Relaxed structures: Fm-3m Pt(111) on P63/mmc Hf3Al3C5(0001)

4 cells of Pt(111) on 3 of Hf3Al3C5(0001), with [1-10] along [1-100]; the film is strained by +3.1% and +3.1% in the plane and −3.6% along its normal. The learned potential PET-MAD placed the film on the substrate, for up to three pairs of terminations. DFT then relaxed up to 6 Å on each side of the interface, with the rest of the substrate held and the rest of the film rigid, and the same atoms of each slab alone.

The interface (Al9C15Hf9Pt24), relaxed in r2SCAN+rVV10:
57
Lattice="0 5.737 0 -4.9684 -2.8685 0 0 0 38.4" pbc="T T F"
Al -3.315 -0.002 6.608
Al -1.659 2.866 6.608
Al -0.003 5.735 6.608
C -1.659 0.953 6.828
C -3.315 3.822 6.828
C -0.003 3.822 6.828
Al -3.311 -1.911 8.788
Al -4.967 0.957 8.788
Al -1.655 0.957 8.788
C -3.312 0.001 9.697
C 0 0.001 9.697
C -1.656 2.869 9.697
Hf -1.657 -0.957 11.08
Hf -3.313 1.912 11.08
Hf -0.001 1.911 11.08
C -3.312 -1.912 12.376
C -1.656 0.956 12.376
C 0 3.825 12.376
Hf -3.311 0.002 13.724
Hf -4.965 2.866 13.724
Hf -1.658 2.866 13.724
C -4.967 -0.957 15.059
C -3.311 1.912 15.054
C -1.655 4.78 15.059
Hf -3.311 -1.903 16.374
Hf -1.645 0.95 16.374
Hf -0.007 3.818 16.375
C -3.311 0.001 17.733
C -4.966 2.867 17.731
C -1.657 2.867 17.733
Al -3.311 1.912 18.595
Al -4.968 -0.959 18.737
Al -1.655 -0.956 18.73
Pt -3.321 -0.961 20.784
Pt -0.845 0.485 20.794
Pt -0.826 3.355 20.783
Pt -3.318 1.916 20.956
Pt -2.483 0.451 23.108
Pt -0.015 1.903 23.078
Pt -2.492 3.361 23.107
Pt -0.036 4.764 23.106
Pt -4.155 -2.392 25.277
Pt -1.664 -0.956 25.294
Pt -4.148 0.471 25.278
Pt -1.664 1.918 25.277
Pt -3.315 -0.944 27.428
Pt -0.831 0.49 27.428
Pt -3.315 1.924 27.428
Pt -0.831 3.358 27.428
Pt -2.485 0.492 29.592
Pt 0 1.927 29.592
Pt -2.485 3.361 29.592
Pt 0 4.795 29.592
Pt -4.137 -2.373 31.793
Pt -1.653 -0.938 31.793
Pt -4.137 0.496 31.793
Pt -1.653 1.93 31.793

The strained slab of Fm-3m Pt(111) alone (Pt24), relaxed in r2SCAN+rVV10:
24
Lattice="0 5.737 0 -4.9684 -2.8685 0 0 0 24" pbc="T T F"
Pt -3.332 -0.978 6.574
Pt -0.848 0.456 6.574
Pt -3.332 1.89 6.574
Pt -0.848 3.325 6.574
Pt -2.506 0.453 8.778
Pt -0.021 1.887 8.778
Pt -2.506 3.321 8.778
Pt -0.021 4.755 8.778
Pt -4.152 0.469 10.932
Pt -1.668 1.903 10.932
Pt -4.152 3.337 10.932
Pt -1.668 4.772 10.932
Pt -3.322 -0.962 13.084
Pt -0.838 0.472 13.084
Pt -3.322 1.906 13.084
Pt -0.838 3.341 13.084
Pt -2.492 0.474 15.248
Pt -0.008 1.909 15.248
Pt -2.492 3.343 15.248
Pt -0.008 4.777 15.248
Pt -4.145 -2.39 17.449
Pt -1.661 -0.956 17.449
Pt -4.145 0.478 17.449
Pt -1.661 1.912 17.449
